Relaxed structures: I4/mmm ZrAl3(001) on Fm-3m Al(100)

1 cell of ZrAl3(001) on 2 of Al(100), with [100] along [001]; the film is strained by −0.4% and −0.4% in the plane and +0.3% along its normal. The learned potential PET-MAD placed the film on the substrate, for up to three pairs of terminations. DFT then relaxed up to 6 Å on each side of the interface, with the rest of the substrate held and the rest of the film rigid, and the same atoms of each slab alone.

The interface (24 Al and 4 Zr atoms), relaxed in r2SCAN+rVV10:
28
Lattice="2.8127 2.8127 0 -2.8127 2.8127 0 0 0 40.32" pbc="T T F"
Al -1.409 4.216 6.626
Al 1.404 4.216 6.626
Al -0.002 2.811 8.656
Al 2.81 2.811 8.656
Al 1.406 1.406 10.67
Al 1.406 4.219 10.67
Al -0.003 2.813 12.716
Al 2.81 2.813 12.716
Al 1.402 1.407 14.698
Al 1.402 4.22 14.759
Al -0.007 2.814 16.729
Al 2.806 2.814 16.729
Al 1.399 4.221 18.847
Zr 1.399 1.408 18.905
Al -0.008 2.814 20.968
Al 2.804 2.814 20.967
Zr 1.398 1.408 22.995
Al 1.398 4.221 23.114
Al -0.009 2.816 25.256
Al 2.804 2.813 25.253
Al 1.395 1.409 27.406
Zr 1.396 4.221 27.513
Al -0.012 2.813 29.538
Al 2.797 2.812 29.537
Zr 1.393 4.22 31.578
Al 1.391 1.408 31.672
Al -0.013 2.814 33.782
Al 2.798 2.817 33.785

The strained slab of I4/mmm ZrAl3(001) alone (12 Al and 4 Zr atoms), relaxed in r2SCAN+rVV10:
16
Lattice="2.8127 2.8127 0 -2.8127 2.8127 0 0 0 28" pbc="T T F"
Al 1.392 4.221 6.49
Zr 1.392 1.409 6.627
Al -0.014 2.815 8.608
Al 2.798 2.815 8.608
Zr 1.392 1.409 10.661
Al 1.392 4.221 10.749
Al -0.014 2.816 12.94
Al 2.799 2.813 12.937
Al 1.39 1.409 15.09
Zr 1.391 4.221 15.197
Al -0.017 2.813 17.222
Al 2.792 2.813 17.221
Zr 1.387 4.221 19.262
Al 1.385 1.408 19.356
Al -0.018 2.814 21.466
Al 2.792 2.817 21.469

The interface (24 Al and 4 Zr atoms), relaxed in r2SCAN+rVV10:
28
Lattice="2.8127 2.8127 0 -2.8127 2.8127 0 0 0 40.32" pbc="T T F"
Al -1.409 4.216 6.692
Al 1.404 4.216 6.692
Al -0.002 2.811 8.721
Al 2.81 2.811 8.721
Al 1.406 1.406 10.735
Al 1.406 4.219 10.735
Al -0.004 2.812 12.802
Al 2.809 2.812 12.795
Al 1.4 1.405 14.816
Al 1.4 4.218 14.816
Al 2.804 2.812 16.789
Al -0.009 2.812 16.884
Al 1.395 1.405 18.898
Al 1.395 4.218 18.898
Al -0.013 2.811 21.04
Zr 2.8 2.811 21.096
Al 1.393 1.405 23.16
Al 1.393 4.218 23.16
Zr 2.8 2.811 25.204
Al -0.014 2.812 25.311
Al 1.394 1.405 27.46
Al 1.394 4.22 27.463
Al 2.8 2.812 29.558
Zr -0.011 2.811 29.724
Al 1.394 1.409 31.744
Al 1.393 4.22 31.743
Zr -0.017 2.812 33.702
Al 2.794 2.815 33.868

The strained slab of I4/mmm ZrAl3(001) alone (12 Al and 4 Zr atoms), relaxed in r2SCAN+rVV10:
16
Lattice="2.8127 2.8127 0 -2.8127 2.8127 0 0 0 28" pbc="T T F"
Al 1.382 1.404 6.544
Al 1.382 4.216 6.544
Al -0.024 2.81 8.644
Zr 2.788 2.81 8.698
Al 1.383 1.404 10.776
Al 1.382 4.216 10.776
Zr 2.789 2.81 12.804
Al -0.024 2.81 12.912
Al 1.384 1.403 15.06
Al 1.384 4.219 15.063
Al 2.79 2.81 17.159
Zr -0.022 2.809 17.324
Al 1.384 1.408 19.344
Al 1.382 4.218 19.344
Zr -0.027 2.811 21.302
Al 2.783 2.814 21.469
